Relaxed structures: I4/mmm In(001) on P6/mmm La10Si8O3(10-10)

14 cells of In(001) on 3 of La10Si8O3(10-10), with [320] along [1-213]; the film is strained by +3.6% and −3.5% in the plane and +0.4% along its normal. The learned potential PET-MAD placed the film on the substrate, for up to three pairs of terminations. DFT then relaxed up to 6 Å on each side of the interface, with the rest of the substrate held and the rest of the film rigid, and the same atoms of each slab alone.

The interface (In70La60O18Si48), relaxed in r2SCAN+rVV10:
196
Lattice="4.6626 10.943 0 -13.9877 0 0 0 0 43.2" pbc="T T F"
La -6.994 5.473 7.139
La -2.331 5.473 7.139
La 2.332 5.473 7.139
Si -11.659 2.28 7.258
Si -6.997 2.28 7.258
Si -2.334 2.28 7.258
Si -6.995 8.652 7.252
Si -2.332 8.652 7.252
Si 2.33 8.652 7.252
La -9.326 0.001 7.365
La -4.663 0.001 7.365
La -0.001 0.001 7.365
O -9.331 5.468 7.716
O -4.669 5.468 7.716
O -0.006 5.468 7.716
La -9.323 3.479 9.187
La -4.661 3.479 9.187
La 0.002 3.479 9.187
La -9.326 7.466 9.193
La -4.663 7.466 9.193
La -0.001 7.466 9.193
Si -11.656 1.182 9.314
Si -6.993 1.182 9.314
Si -2.331 1.182 9.314
Si -6.995 9.749 9.307
Si -2.333 9.749 9.307
Si 2.33 9.749 9.307
Si -6.999 5.471 10.39
Si -2.336 5.471 10.39
Si 2.326 5.471 10.39
La -4.664 10.942 11.243
La -0.001 10.942 11.243
La 4.662 10.942 11.243
La -11.656 2.736 11.999
O -9.325 2.736 11.999
La -6.994 2.736 11.999
O -4.663 2.736 11.999
La -2.331 2.736 11.999
O 0 2.736 11.999
O -9.325 8.207 11.999
La -6.994 8.207 11.999
O -4.663 8.207 11.999
La -2.331 8.207 11.999
O 0 8.207 11.999
La 2.331 8.207 11.999
La -9.325 5.471 12.756
La -4.663 5.471 12.756
La 0 5.471 12.756
Si -11.656 0 13.579
Si -6.994 0 13.579
Si -2.331 0 13.579
La -9.325 2.023 14.747
La -4.663 2.023 14.747
La 0 2.023 14.747
Si -11.656 4.281 14.676
Si -6.994 4.281 14.676
Si -2.331 4.281 14.676
Si -6.994 6.662 14.676
Si -2.331 6.662 14.676
Si 2.331 6.662 14.676
La -9.325 8.92 14.747
La -4.663 8.92 14.747
La 0 8.92 14.747
La -11.656 0 16.738
O -9.325 0 16.738
La -6.994 0 16.738
O -4.663 0 16.738
La -2.331 0 16.738
O 0 0 16.738
Si -11.656 3.091 16.738
Si -6.994 3.091 16.738
Si -2.331 3.091 16.738
La -9.325 5.471 16.738
La -4.663 5.471 16.738
La 0 5.471 16.738
Si -6.994 7.852 16.738
Si -2.331 7.852 16.738
Si 2.331 7.852 16.738
La -9.325 2.023 18.729
La -4.663 2.023 18.729
La 0 2.023 18.729
La -9.325 8.92 18.729
La -4.663 8.92 18.729
La 0 8.92 18.729
Si -11.656 4.281 18.8
Si -6.994 4.281 18.8
Si -2.331 4.281 18.8
Si -6.994 6.662 18.8
Si -2.331 6.662 18.8
Si 2.331 6.662 18.8
Si -11.637 0.026 19.87
Si -7.027 0.008 19.869
Si -2.319 0.015 19.856
La -9.327 5.428 20.71
La 0.001 5.434 20.695
La -4.662 5.485 20.683
O -4.657 2.594 21.112
O -9.342 8.414 21.142
O 0.018 8.367 21.191
O -0.021 2.786 21.283
O -4.671 8.255 21.287
O -9.31 2.851 21.383
La -11.666 2.768 21.492
La -6.949 2.797 21.525
La -2.365 2.793 21.54
La -7.035 8.133 21.516
La -2.308 8.138 21.497
La 2.343 8.141 21.537
La 0.007 10.923 22.139
La -4.651 10.907 22.162
La 4.641 10.927 22.16
Si -6.983 5.481 23.14
Si -2.341 5.464 23.132
Si 2.329 5.493 23.159
Si -7.01 9.741 24.034
Si -11.651 1.181 24.085
Si -6.974 1.189 24.068
Si -2.348 1.19 24.095
Si -2.313 9.739 24.061
Si 2.321 9.745 24.114
La -9.35 3.39 24.254
La -4.648 7.546 24.282
La 0.034 3.39 24.373
La -0.007 7.555 24.493
La -9.369 7.641 24.63
La -4.686 3.342 24.653
In -9.287 0.005 25.619
In -0.045 10.922 25.648
In -13.923 0.098 25.659
In -7.154 5.386 25.847
In -2.33 5.506 25.84
In -11.639 5.399 25.901
In -7.297 2.346 26.725
In -11.459 2.359 26.742
In -2.045 2.406 26.739
In -2.437 8.594 26.717
In -6.572 8.728 26.698
In 2.023 8.636 26.855
In -4.788 6.052 27.362
In -0.019 5.061 27.554
In -9.385 6.017 27.681
In -4.598 2.079 28.101
In -9.345 9.137 28.159
In -11.678 0.032 28.84
In -8.612 0.546 28.799
In -0.938 10.347 28.816
In -2.182 0.159 28.906
In 0.246 2.421 28.903
In 0.044 7.568 28.907
In -9.922 3.528 29.18
In -6.534 4.166 29.183
In -2.8 4.856 29.232
In -7.087 7.3 29.348
In -3.794 8.19 29.341
In -0.435 0.666 31.478
In -11.092 1.448 31.478
In -7.762 2.229 31.478
In -4.432 3.011 31.478
In -1.101 3.793 31.478
In -11.758 4.574 31.478
In -8.428 5.356 31.478
In -5.098 6.138 31.478
In -1.767 6.919 31.478
In 1.563 7.701 31.478
In -9.094 8.482 31.478
In -5.764 9.264 31.478
In -2.433 10.046 31.478
In 0.897 10.827 31.478
In -9.093 0.27 33.844
In -5.763 1.051 33.844
In -2.432 1.833 33.844
In 0.898 2.615 33.844
In -9.759 3.396 33.844
In -6.429 4.178 33.844
In -3.099 4.96 33.844
In 0.232 5.741 33.844
In -10.425 6.523 33.844
In -7.095 7.305 33.844
In -3.765 8.086 33.844
In -0.434 8.868 33.844
In 2.896 9.649 33.844
In -7.761 10.431 33.844
In -0.434 0.665 36.211
In -11.091 1.446 36.211
In -7.761 2.228 36.211
In -4.43 3.01 36.211
In -1.1 3.791 36.211
In -11.757 4.573 36.211
In -8.427 5.355 36.211
In -5.096 6.136 36.211
In -1.766 6.918 36.211
In 1.564 7.699 36.211
In -9.093 8.481 36.211
In -5.763 9.263 36.211
In -2.432 10.044 36.211
In 0.898 10.826 36.211

The strained slab of I4/mmm In(001) alone (In70), relaxed in r2SCAN+rVV10:
70
Lattice="4.6626 10.943 0 -13.9877 0 0 0 0 23.04" pbc="T T F"
In -0.466 0.777 6.802
In -11.123 1.559 6.802
In -7.793 2.34 6.802
In -4.463 3.122 6.802
In -1.132 3.904 6.802
In -11.79 4.685 6.802
In -8.459 5.467 6.802
In -5.129 6.249 6.802
In -1.798 7.03 6.802
In 1.532 7.812 6.802
In -9.125 8.594 6.802
In -5.795 9.375 6.802
In -2.465 10.157 6.802
In 0.866 10.938 6.802
In -9.125 0.382 9.164
In -5.795 1.164 9.164
In -2.464 1.946 9.164
In 0.866 2.727 9.164
In -9.791 3.509 9.164
In -6.461 4.29 9.164
In -3.131 5.072 9.164
In 0.2 5.854 9.164
In -10.457 6.635 9.164
In -7.127 7.417 9.164
In -3.797 8.199 9.164
In -0.466 8.98 9.164
In 2.864 9.762 9.164
In -7.793 10.544 9.164
In -0.466 0.775 11.506
In -11.123 1.557 11.506
In -7.793 2.339 11.506
In -4.462 3.12 11.506
In -1.132 3.902 11.506
In -11.789 4.684 11.506
In -8.459 5.465 11.506
In -5.128 6.247 11.506
In -1.798 7.029 11.506
In 1.532 7.81 11.506
In -9.125 8.592 11.506
In -5.794 9.373 11.506
In -2.464 10.155 11.506
In 0.866 10.937 11.506
In -9.124 0.379 13.872
In -5.793 1.161 13.872
In -2.463 1.942 13.872
In 0.867 2.724 13.872
In -9.79 3.506 13.872
In -6.46 4.287 13.872
In -3.129 5.069 13.872
In 0.201 5.851 13.872
In -10.456 6.632 13.872
In -7.125 7.414 13.872
In -3.795 8.196 13.872
In -0.465 8.977 13.872
In 2.866 9.759 13.872
In -7.792 10.54 13.872
In -0.465 0.774 16.238
In -11.122 1.556 16.238
In -7.791 2.337 16.238
In -4.461 3.119 16.238
In -1.131 3.901 16.238
In -11.788 4.682 16.238
In -8.457 5.464 16.238
In -5.127 6.245 16.238
In -1.797 7.027 16.238
In 1.534 7.809 16.238
In -9.124 8.591 16.238
In -5.793 9.372 16.238
In -2.463 10.154 16.238
In 0.868 10.935 16.238

The interface (In70La60O18Si48), relaxed in r2SCAN+rVV10:
196
Lattice="4.6626 10.943 0 -13.9877 0 0 0 0 43.2" pbc="T T F"
Si -11.664 1.174 7.08
Si -7.001 1.174 7.08
Si -2.339 1.174 7.08
La -9.328 3.403 7.13
La -4.665 3.403 7.13
La -0.003 3.403 7.13
La -9.319 7.531 7.117
La -4.656 7.531 7.117
La 0.006 7.531 7.117
Si -6.999 9.74 7.061
Si -2.336 9.74 7.061
Si 2.327 9.74 7.061
Si -7.005 5.46 7.971
Si -2.343 5.46 7.971
Si 2.32 5.46 7.971
La -4.666 10.933 8.753
La -0.004 10.933 8.753
La 4.659 10.933 8.753
O -9.329 2.969 9.472
O -4.667 2.969 9.472
O -0.004 2.969 9.472
O -9.325 7.975 9.458
O -4.663 7.975 9.458
O 0 7.975 9.458
La -6.996 8.261 9.749
La -2.333 8.261 9.749
La 2.329 8.261 9.749
La -11.663 2.675 9.753
La -7.001 2.675 9.753
La -2.338 2.675 9.753
La -9.327 5.471 10.431
La -4.664 5.471 10.431
La -0.002 5.471 10.431
Si -7.002 10.94 11.305
Si -2.339 10.94 11.305
Si 2.323 10.94 11.305
Si -11.656 4.281 12.397
Si -6.994 4.281 12.397
Si -2.331 4.281 12.397
Si -6.994 6.662 12.397
Si -2.331 6.662 12.397
Si 2.331 6.662 12.397
La -9.325 2.023 12.468
La -4.663 2.023 12.468
La 0 2.023 12.468
La -9.325 8.92 12.468
La -4.663 8.92 12.468
La 0 8.92 12.468
La -11.656 0 14.459
O -9.325 0 14.459
La -6.994 0 14.459
O -4.663 0 14.459
La -2.331 0 14.459
O 0 0 14.459
Si -11.656 3.091 14.459
Si -6.994 3.091 14.459
Si -2.331 3.091 14.459
La -9.325 5.471 14.459
La -4.663 5.471 14.459
La 0 5.471 14.459
Si -6.994 7.852 14.459
Si -2.331 7.852 14.459
Si 2.331 7.852 14.459
La -9.325 2.023 16.45
La -4.663 2.023 16.45
La 0 2.023 16.45
La -9.325 8.92 16.45
La -4.663 8.92 16.45
La 0 8.92 16.45
Si -11.656 4.281 16.521
Si -6.994 4.281 16.521
Si -2.331 4.281 16.521
Si -6.994 6.662 16.521
Si -2.331 6.662 16.521
Si 2.331 6.662 16.521
Si -11.656 0 17.618
Si -6.994 0 17.618
Si -2.331 0 17.618
La -9.325 5.471 18.44
La -4.663 5.471 18.44
La 0 5.471 18.44
La -11.656 2.736 19.197
O -9.325 2.736 19.197
La -6.994 2.736 19.197
O -4.663 2.736 19.197
La -2.331 2.736 19.197
O 0 2.736 19.197
O -9.325 8.207 19.197
La -6.994 8.207 19.197
O -4.663 8.207 19.197
La -2.331 8.207 19.197
O 0 8.207 19.197
La 2.331 8.207 19.197
La -9.328 0.001 19.966
La -4.657 0.032 19.991
La -9.324 10.939 19.969
Si -6.984 5.466 20.732
Si -2.347 5.47 20.733
Si 2.332 5.477 20.688
Si -11.679 1.184 21.872
Si -7.024 1.214 21.926
Si -2.301 1.217 21.917
Si -6.998 9.755 21.865
Si -2.321 9.782 21.894
Si 2.346 9.791 21.886
La -9.333 3.555 21.998
La 0.004 3.557 21.971
La -9.335 7.378 22.003
La -4.659 7.378 22.023
La -0.001 7.401 21.964
La -4.67 3.56 22.088
O 0.012 5.489 23.293
O -9.332 5.485 23.367
O -4.668 5.474 23.448
La -4.746 10.925 23.847
La -4.609 0.077 23.925
Si -11.664 2.378 23.911
Si -7.009 8.531 23.888
Si 2.27 8.547 23.897
La -9.299 10.876 23.918
Si -2.277 2.371 24.024
Si -2.295 8.66 23.978
Si -7.028 2.312 24.06
La -7.043 5.444 24.329
La -2.288 5.505 24.285
La 2.298 5.478 24.295
In 0.129 2.906 25.549
In -9.435 2.811 25.59
In 0.048 8.038 25.577
In -4.558 8.092 25.666
In -7.028 0.022 26.139
In -10.195 8.294 26.187
In -7.229 9.78 26.331
In -2.218 0.739 26.391
In -3.253 3.704 26.913
In -6.3 3.41 27.003
In -9.576 5.417 26.994
In -0.139 5.441 27.092
In -9.639 0.389 27.384
In -6.889 6.827 27.483
In 0.131 10.257 27.48
In -2.816 6.726 27.624
In -13.605 0.89 27.769
In 1.824 8.242 28.826
In -11.21 2.439 28.886
In 2.144 5.338 28.904
In -8.971 9.037 28.897
In -7.327 1.416 29.123
In -4.005 1.793 29.122
In -0.869 3.257 29.216
In -5.409 8.841 29.192
In -4.814 5.32 29.3
In -1.998 9.087 29.26
In -8.103 4.65 29.421
In -5.41 0.3 31.478
In -2.079 1.081 31.478
In -12.737 1.863 31.478
In -9.406 2.645 31.478
In -6.076 3.426 31.478
In -2.746 4.208 31.478
In 0.585 4.989 31.478
In -10.072 5.771 31.478
In -6.742 6.553 31.478
In -3.412 7.334 31.478
In -0.081 8.116 31.478
In 3.249 8.898 31.478
In -7.408 9.679 31.478
In -4.078 10.461 31.478
In -10.737 0.685 33.844
In -7.407 1.467 33.844
In -4.077 2.248 33.844
In -0.746 3.03 33.844
In -11.404 3.812 33.844
In -8.073 4.593 33.844
In -4.743 5.375 33.844
In -1.412 6.157 33.844
In 1.918 6.938 33.844
In -8.739 7.72 33.844
In -5.409 8.502 33.844
In -2.079 9.283 33.844
In 1.252 10.065 33.844
In 4.582 10.847 33.844
In -5.409 0.298 36.211
In -2.078 1.08 36.211
In -12.736 1.862 36.211
In -9.405 2.643 36.211
In -6.075 3.425 36.211
In -2.744 4.207 36.211
In 0.586 4.988 36.211
In -10.071 5.77 36.211
In -6.741 6.551 36.211
In -3.41 7.333 36.211
In -0.08 8.115 36.211
In 3.25 8.896 36.211
In -7.407 9.678 36.211
In -4.076 10.46 36.211
